Relaxed structures from a DFT study of Mg on Ga's site at the Ga core of the Lomer edge dislocation in GaAs (F-43m)

They can include metastable forms and reference structures, such as a clean host or a free molecule. Learned potentials proposed many of the starting structures, and made any amorphous part.

The defect in the dipole's cell (As280Ga279Mg, charge -1), relaxed in r2SCAN:
560
Lattice="19.9079 -20.1493 -2.0116 19.9108 20.1493 1.9971 0 0 16.0337" pbc="T T T"
Ga 19.95 -18.004 -0.008
As 22.043 -16.565 -0.009
As 18.073 -16.513 -0.008
Ga 24.428 -12.281 -0.01
Ga 20.436 -12.247 -0.008
Ga 16.542 -12.14 -0.008
Ga 12.629 -11.974 -0.005
As 26.509 -10.882 -0.011
As 18.529 -10.752 -0.007
As 22.45 -10.809 -0.01
As 10.615 -10.669 -0.005
As 14.637 -10.676 -0.009
Ga 8.654 -6.68 0.023
Ga 12.576 -6.678 0.02
Ga 16.484 -6.555 -0.008
Ga 20.362 -6.474 -0.007
Ga 24.375 -6.467 -0.01
Ga 28.468 -6.377 -0.011
Ga 32.583 -6.377 -0.012
As 6.743 -5.224 -0.006
As 14.487 -5.224 -0.008
As 18.352 -5.038 -0.009
As 22.316 -5.027 -0.009
As 26.356 -4.975 -0.011
As 34.694 -4.975 -0.013
As 30.525 -4.854 -0.013
Ga 9.399 -1.234 0.001
Ga 11.833 -1.236 0
Ga 5.566 -0.828 -0.012
Ga 15.664 -0.828 -0.017
Ga 1.545 -0.743 -0.002
Ga 19.687 -0.743 -0.009
Ga 23.725 -0.699 -0.009
Ga 37.325 -0.698 -0.014
Ga 27.817 -0.621 -0.011
Ga 33.235 -0.62 -0.012
As 10.614 -5.377 0.062
As 19.557 -19.407 1.996
Ga 18.29 -15.096 1.996
Ga 22.256 -15.141 1.996
As 20.327 -13.672 1.996
As 24.34 -13.729 1.997
As 16.476 -13.52 1.996
Ga 18.526 -9.357 1.997
Ga 22.45 -9.363 1.995
Ga 26.498 -9.392 1.994
Ga 10.615 -9.332 2.005
Ga 14.633 -9.344 2.006
As 8.594 -8.038 2.013
As 12.635 -8.036 2.011
As 16.575 -7.931 1.996
As 20.468 -7.898 1.996
As 24.462 -7.927 1.994
As 28.511 -7.874 1.993
Ga 10.615 -4.056 2.031
Ga 6.854 -3.864 1.997
Ga 14.377 -3.864 1.995
Ga 18.151 -3.624 1.994
Ga 22.125 -3.595 1.994
Ga 26.218 -3.519 1.993
Ga 34.833 -3.52 1.991
Ga 30.526 -3.361 1.992
As 8.801 -2.516 2.005
As 12.429 -2.518 2.006
As 5.128 -2.214 1.999
As 16.103 -2.213 1.994
As 20.043 -2.149 1.996
As 24.056 -2.118 1.995
As 36.994 -2.118 1.99
As 28.222 -2.024 1.993
As 32.829 -2.024 1.992
Ga 8.173 1.928 2.006
Ga 13.058 1.928 2.002
Ga 4.053 2.097 2.002
Ga 17.179 2.097 1.995
Ga 21.19 2.145 1.996
Ga 25.129 2.205 1.996
Ga 35.923 2.206 1.99
Ga 28.793 2.681 1.993
Ga 32.259 2.681 1.992
As 10.616 3.117 2.005
As 6.23 3.481 2.009
As 15.001 3.48 2.005
As 19.097 3.583 1.997
As 23.067 3.635 1.996
As 26.77 3.931 1.994
As 34.282 3.932 1.991
As 30.526 4.277 1.993
Ga 8.598 7.719 2
Ga 12.635 7.718 1.999
Ga 16.713 7.868 1.997
Ga 20.705 7.901 1.996
Ga 24.599 8.009 1.993
Ga 28.512 8.175 1.994
As 10.617 9.244 2
As 14.632 9.267 1.999
As 18.691 9.339 1.998
As 22.612 9.397 1.995
As 26.503 9.472 1.992
Ga 24.658 13.594 1.993
Ga 16.768 13.682 1.999
Ga 20.78 13.675 1.998
As 18.826 15.122 1.997
As 22.788 15.111 1.995
Ga 19.951 -18.006 4
As 22.043 -16.565 4
As 18.074 -16.515 3.999
Ga 24.425 -12.275 3.999
Ga 20.438 -12.248 4
Ga 16.549 -12.149 4.004
Ga 12.631 -11.981 4.004
As 26.509 -10.88 3.998
As 18.53 -10.754 4.001
As 22.449 -10.806 4
As 10.615 -10.68 4.006
As 14.644 -10.69 4.007
Ga 8.633 -6.683 4.007
Ga 12.597 -6.682 4.005
Ga 16.491 -6.564 4.002
Ga 20.362 -6.473 4
Ga 24.374 -6.467 3.998
Ga 28.467 -6.377 3.997
Ga 32.583 -6.378 3.997
As 10.615 -5.372 4.031
As 6.732 -5.224 4.005
As 14.499 -5.224 4.003
As 18.35 -5.036 4
As 22.315 -5.026 4
As 26.355 -4.974 3.998
As 34.695 -4.975 3.996
As 30.525 -4.854 3.997
Ga 9.398 -1.234 4.002
Ga 11.834 -1.235 4.002
Ga 5.558 -0.823 4.004
Ga 15.672 -0.822 3.999
Ga 1.545 -0.743 4.007
Ga 19.686 -0.743 4
Ga 23.724 -0.699 3.999
Ga 37.326 -0.699 3.994
Ga 27.817 -0.621 3.998
Ga 33.234 -0.621 3.996
As 7.75 0.536 4.005
As 13.481 0.536 4.001
As 3.679 0.694 4.008
As 17.551 0.694 4
As 21.583 0.743 3.999
As 25.621 0.815 3.999
As 35.431 0.816 3.994
As 29.282 1.342 3.997
As 31.77 1.342 3.996
Ga 10.616 4.637 4.006
Ga 6.395 4.92 4.01
Ga 14.837 4.919 4.006
Ga 18.885 5.008 4.001
Ga 22.851 5.052 3.999
Ga 26.68 5.306 3.998
Ga 34.372 5.306 3.995
Ga 30.526 5.578 3.997
As 8.579 6.219 4.007
As 12.653 6.218 4.006
As 16.8 6.42 4.005
As 20.814 6.477 4.001
As 24.664 6.629 3.997
As 28.516 6.836 3.997
As 32.536 6.837 3.995
Ga 10.617 10.748 4.004
Ga 14.644 10.757 4.003
Ga 18.691 10.785 4.002
Ga 22.615 10.792 3.999
Ga 26.507 10.803 4.007
As 16.68 12.221 4.003
As 24.566 12.218 3.997
As 12.631 12.275 4.004
As 20.673 12.251 4.001
Ga 22.991 16.525 3.998
Ga 19.017 16.554 4.001
As 21.098 18 4
As 19.556 -19.405 6.006
Ga 18.294 -15.101 6.005
Ga 22.257 -15.141 6.004
As 20.328 -13.673 6.004
As 24.341 -13.73 6.001
As 16.48 -13.528 6.006
Ga 18.527 -9.36 6.006
Ga 22.45 -9.363 6.004
Ga 26.498 -9.392 6.003
Ga 10.615 -9.335 6.009
Ga 14.628 -9.34 6.007
As 8.602 -8.026 6.01
As 12.628 -8.025 6.008
As 16.576 -7.934 6.007
As 20.467 -7.897 6.005
As 24.462 -7.927 6.003
As 28.511 -7.874 6.002
Ga 10.615 -4.027 6.008
Ga 6.852 -3.864 6.009
Ga 14.38 -3.864 6.008
Ga 18.153 -3.624 6.005
Ga 22.125 -3.595 6.004
Ga 26.218 -3.519 6.002
Ga 34.833 -3.519 6
Ga 30.526 -3.36 6.001
As 8.793 -2.505 6.008
As 12.438 -2.507 6.009
As 5.126 -2.213 6.011
As 16.105 -2.213 6.006
As 20.044 -2.148 6.005
As 24.056 -2.118 6.004
As 36.994 -2.118 5.999
As 28.222 -2.023 6.002
As 32.829 -2.023 6
Ga 8.179 1.911 6.01
Ga 13.053 1.911 6.006
Ga 4.054 2.098 6.012
Ga 17.178 2.098 6.005
Ga 21.189 2.143 6.003
Ga 25.128 2.204 6.003
Ga 35.924 2.205 5.998
Ga 28.792 2.68 6.001
Ga 32.259 2.68 6
As 10.616 3.111 6.008
As 6.237 3.473 6.01
As 14.994 3.472 6.007
As 19.097 3.584 6.005
As 23.066 3.634 6.003
As 26.769 3.93 6.001
As 34.282 3.93 5.999
As 30.526 4.276 6
Ga 8.598 7.722 6.009
Ga 12.636 7.722 6.008
Ga 16.716 7.873 6.007
Ga 20.704 7.9 6.005
Ga 24.592 7.999 6.006
Ga 28.51 8.168 6.003
As 10.617 9.246 6.009
As 14.633 9.269 6.008
As 18.693 9.342 6.007
As 22.611 9.395 6.003
As 26.497 9.458 6.008
Ga 24.651 13.585 6.003
Ga 16.769 13.682 6.007
Ga 20.78 13.676 6.006
As 18.827 15.123 6.006
As 22.792 15.113 6.004
Ga 19.951 -18.005 8.011
As 22.043 -16.566 8.009
As 18.074 -16.514 8.01
Ga 24.429 -12.282 8.008
Ga 20.439 -12.249 8.009
Ga 16.55 -12.15 8.008
Ga 12.631 -11.982 8.011
As 26.51 -10.882 8.007
As 18.531 -10.754 8.011
As 22.452 -10.81 8.008
As 10.615 -10.68 8.011
As 14.645 -10.691 8.006
Ga 8.633 -6.683 8.012
Ga 12.597 -6.682 8.01
Ga 16.491 -6.564 8.011
Ga 20.361 -6.473 8.009
Ga 24.374 -6.466 8.007
Ga 28.467 -6.377 8.006
Ga 32.583 -6.377 8.006
As 10.615 -5.371 7.987
As 6.732 -5.224 8.014
As 14.499 -5.224 8.013
As 18.35 -5.036 8.01
As 22.315 -5.026 8.009
As 26.355 -4.974 8.007
As 34.695 -4.975 8.005
As 30.525 -4.854 8.006
Ga 9.398 -1.234 8.015
Ga 11.834 -1.235 8.015
Ga 5.558 -0.823 8.018
Ga 15.672 -0.822 8.013
Ga 1.545 -0.743 8.017
Ga 19.687 -0.743 8.01
Ga 23.725 -0.698 8.008
Ga 37.326 -0.698 8.003
Ga 27.817 -0.621 8.007
Ga 33.234 -0.62 8.005
As 7.75 0.536 8.016
As 13.481 0.536 8.012
As 3.679 0.694 8.016
As 17.551 0.695 8.009
As 21.583 0.744 8.009
As 25.621 0.816 8.008
As 35.431 0.817 8.003
As 29.282 1.342 8.006
As 31.77 1.343 8.005
Ga 10.616 4.637 8.011
Ga 6.396 4.919 8.011
Ga 14.837 4.918 8.007
Ga 18.885 5.008 8.01
Ga 22.847 5.047 8.009
Ga 26.679 5.302 8.007
Ga 34.373 5.302 8.004
Ga 30.526 5.575 8.006
As 8.579 6.218 8.011
As 12.653 6.218 8.01
As 16.8 6.419 8.008
As 20.814 6.476 8.009
As 24.66 6.621 8.007
As 28.515 6.831 8.006
As 32.536 6.832 8.005
Ga 10.617 10.748 8.013
Ga 14.645 10.757 8.012
Ga 18.692 10.786 8.012
Ga 22.615 10.789 8.008
Ga 26.513 10.809 8.008
As 16.68 12.222 8.012
As 24.565 12.216 8.008
As 12.631 12.275 8.013
As 20.675 12.252 8.01
Ga 22.989 16.525 8.009
Ga 19.017 16.555 8.01
As 21.098 18.001 8.009
As 19.556 -19.406 10.014
Ga 18.291 -15.096 10.015
Ga 22.257 -15.142 10.013
As 20.328 -13.673 10.014
As 24.344 -13.735 10.012
As 16.477 -13.52 10.017
Ga 18.526 -9.357 10.015
Ga 22.451 -9.365 10.011
Ga 26.498 -9.393 10.011
Ga 10.615 -9.332 10.012
Ga 14.634 -9.345 10.007
As 8.594 -8.037 10.006
As 12.636 -8.036 10.004
As 16.576 -7.931 10.017
As 20.469 -7.899 10.012
As 24.462 -7.928 10.011
As 28.511 -7.875 10.01
Ga 10.616 -4.055 9.987
Ga 6.854 -3.864 10.022
Ga 14.377 -3.864 10.021
Ga 18.151 -3.624 10.016
Ga 22.125 -3.595 10.013
Ga 26.218 -3.519 10.011
Ga 34.833 -3.519 10.009
Ga 30.526 -3.36 10.011
As 8.802 -2.516 10.011
As 12.429 -2.517 10.012
As 5.128 -2.213 10.023
As 16.103 -2.213 10.018
As 20.044 -2.149 10.014
As 24.056 -2.118 10.012
As 36.994 -2.118 10.008
As 28.222 -2.023 10.011
As 32.829 -2.023 10.009
Ga 8.174 1.928 10.015
Ga 13.058 1.928 10.011
Ga 4.054 2.097 10.022
Ga 17.179 2.097 10.015
Ga 21.19 2.144 10.014
Ga 25.128 2.204 10.013
Ga 35.924 2.205 10.007
Ga 28.792 2.68 10.011
Ga 32.259 2.68 10.01
As 10.616 3.117 10.012
As 6.231 3.48 10.012
As 15.001 3.48 10.009
As 19.097 3.584 10.014
As 23.067 3.634 10.015
As 26.769 3.93 10.012
As 34.282 3.931 10.01
As 30.526 4.276 10.011
Ga 8.599 7.718 10.018
Ga 12.635 7.718 10.017
Ga 16.712 7.867 10.015
Ga 20.703 7.9 10.014
Ga 24.591 7.999 10.01
Ga 28.51 8.167 10.01
As 10.617 9.244 10.017
As 14.631 9.267 10.016
As 18.69 9.338 10.015
As 22.61 9.395 10.013
As 26.496 9.457 10.007
Ga 24.651 13.586 10.012
Ga 16.769 13.682 10.016
Ga 20.78 13.676 10.015
As 18.827 15.123 10.015
As 22.792 15.113 10.014
Ga 19.951 -18.005 12.018
As 22.044 -16.567 12.017
As 18.074 -16.514 12.018
Ga 24.428 -12.281 12.016
Ga 20.436 -12.247 12.017
Ga 16.542 -12.14 12.021
Ga 12.629 -11.974 12.02
As 26.509 -10.882 12.015
As 18.529 -10.752 12.019
As 22.45 -10.81 12.016
As 10.615 -10.669 12.023
As 14.637 -10.676 12.022
Ga 8.654 -6.68 11.996
Ga 12.576 -6.679 11.994
Ga 16.484 -6.555 12.021
Ga 20.362 -6.474 12.015
Ga 24.375 -6.467 12.015
Ga 28.468 -6.377 12.014
Ga 32.583 -6.377 12.013
As 10.614 -5.376 11.955
As 6.743 -5.224 12.025
As 14.487 -5.224 12.023
As 18.353 -5.038 12.018
As 22.316 -5.027 12.017
As 26.356 -4.975 12.015
As 34.694 -4.975 12.013
As 30.525 -4.854 12.015
Ga 9.4 -1.235 12.017
Ga 11.833 -1.235 12.018
Ga 5.567 -0.827 12.035
Ga 15.664 -0.827 12.029
Ga 1.545 -0.743 12.026
Ga 19.687 -0.743 12.019
Ga 23.725 -0.699 12.017
Ga 37.326 -0.698 12.012
Ga 27.817 -0.621 12.015
Ga 33.235 -0.62 12.014
As 7.753 0.541 12.005
As 13.477 0.542 12
As 3.683 0.689 12.025
As 17.547 0.69 12.018
As 21.583 0.743 12.017
As 25.621 0.816 12.017
As 35.431 0.817 12.011
As 29.282 1.342 12.015
As 31.77 1.343 12.014
Ga 10.616 4.63 12.023
Ga 6.4 4.91 12.024
Ga 14.833 4.909 12.021
Ga 18.885 5.007 12.019
Ga 22.851 5.052 12.019
Ga 26.68 5.306 12.016
Ga 34.372 5.306 12.013
Ga 30.526 5.578 12.015
As 8.58 6.214 12.022
As 12.652 6.214 12.021
As 16.796 6.414 12.02
As 20.814 6.476 12.019
As 24.664 6.628 12.018
As 28.516 6.836 12.017
As 32.536 6.837 12.015
Ga 10.617 10.747 12.021
Ga 14.644 10.756 12.02
Ga 18.691 10.784 12.019
Ga 22.615 10.792 12.017
Ga 26.507 10.803 12.008
As 16.679 12.221 12.02
As 24.566 12.218 12.018
As 12.631 12.274 12.021
As 20.672 12.25 12.017
Ga 22.991 16.526 12.02
Ga 19.017 16.555 12.02
As 21.098 18.001 12.018
As 19.556 -19.406 14.023
Ga 18.291 -15.096 14.022
Ga 22.256 -15.141 14.02
As 20.327 -13.672 14.021
As 24.344 -13.735 14.019
As 16.476 -13.52 14.023
Ga 18.522 -9.355 14.023
Ga 22.449 -9.363 14.02
Ga 26.498 -9.392 14.019
Ga 10.615 -9.318 14.025
Ga 14.612 -9.32 14.024
As 8.612 -7.998 14.026
As 12.617 -7.998 14.024
As 16.572 -7.929 14.023
As 20.466 -7.897 14.021
As 24.461 -7.927 14.019
As 28.511 -7.874 14.018
Mg 10.614 -3.995 14.026
Ga 6.866 -3.848 14.026
Ga 14.367 -3.847 14.025
Ga 18.173 -3.62 14.021
Ga 22.135 -3.594 14.02
Ga 26.222 -3.517 14.019
Ga 34.829 -3.518 14.017
Ga 30.526 -3.356 14.018
As 8.71 -2.398 14.025
As 12.518 -2.403 14.026
As 5.106 -2.23 14.028
As 16.126 -2.229 14.022
As 20.062 -2.148 14.022
As 24.063 -2.118 14.021
As 36.987 -2.118 14.016
As 28.223 -2.023 14.019
As 32.828 -2.023 14.017
Ga 8.181 1.895 14.027
Ga 13.051 1.896 14.024
Ga 4.055 2.095 14.029
Ga 17.178 2.096 14.022
Ga 21.19 2.144 14.022
Ga 25.128 2.205 14.021
Ga 35.924 2.206 14.016
Ga 28.792 2.681 14.019
Ga 32.259 2.681 14.018
As 10.616 3.104 14.025
As 6.241 3.465 14.027
As 14.991 3.464 14.024
As 19.096 3.582 14.023
As 23.067 3.634 14.022
As 26.769 3.931 14.02
As 34.282 3.932 14.018
As 30.526 4.277 14.019
Ga 8.598 7.718 14.026
Ga 12.635 7.717 14.025
Ga 16.714 7.868 14.023
Ga 20.705 7.901 14.022
Ga 24.599 8.009 14.022
Ga 28.513 8.175 14.019
As 10.617 9.243 14.025
As 14.632 9.267 14.024
As 18.691 9.339 14.023
As 22.612 9.397 14.021
As 26.503 9.472 14.023
Ga 24.658 13.594 14.022
Ga 16.768 13.682 14.024
Ga 20.779 13.675 14.021
As 18.826 15.122 14.023
As 22.788 15.111 14.023
As 13.477 0.542 16.046
As 3.683 0.689 16.033
As 17.547 0.69 16.025
As 21.583 0.743 16.026
As 25.621 0.816 16.026
As 35.431 0.817 16.02
As 29.282 1.342 16.023
As 31.77 1.343 16.022
Ga 10.616 4.63 16.028
Ga 6.4 4.91 16.03
Ga 14.833 4.909 16.026
Ga 18.885 5.008 16.026
Ga 22.851 5.052 16.026
Ga 26.681 5.307 16.024
Ga 34.371 5.307 16.021
Ga 30.526 5.58 16.023
As 8.58 6.215 16.03
As 12.652 6.214 16.029
As 16.796 6.414 16.027
As 20.814 6.476 16.026
As 24.664 6.628 16.024
As 28.516 6.838 16.024
As 32.535 6.839 16.022
Ga 10.617 10.748 16.029
Ga 14.645 10.757 16.028
Ga 18.693 10.785 16.027
Ga 22.619 10.794 16.025
Ga 26.529 10.828 16.024
As 16.68 12.221 16.028
As 24.57 12.22 16.024
As 12.631 12.275 16.029
As 20.675 12.252 16.026
Ga 22.969 16.528 16.026
Ga 19.007 16.555 16.027
As 21.08 18.001 16.026
As 7.753 0.542 16.051
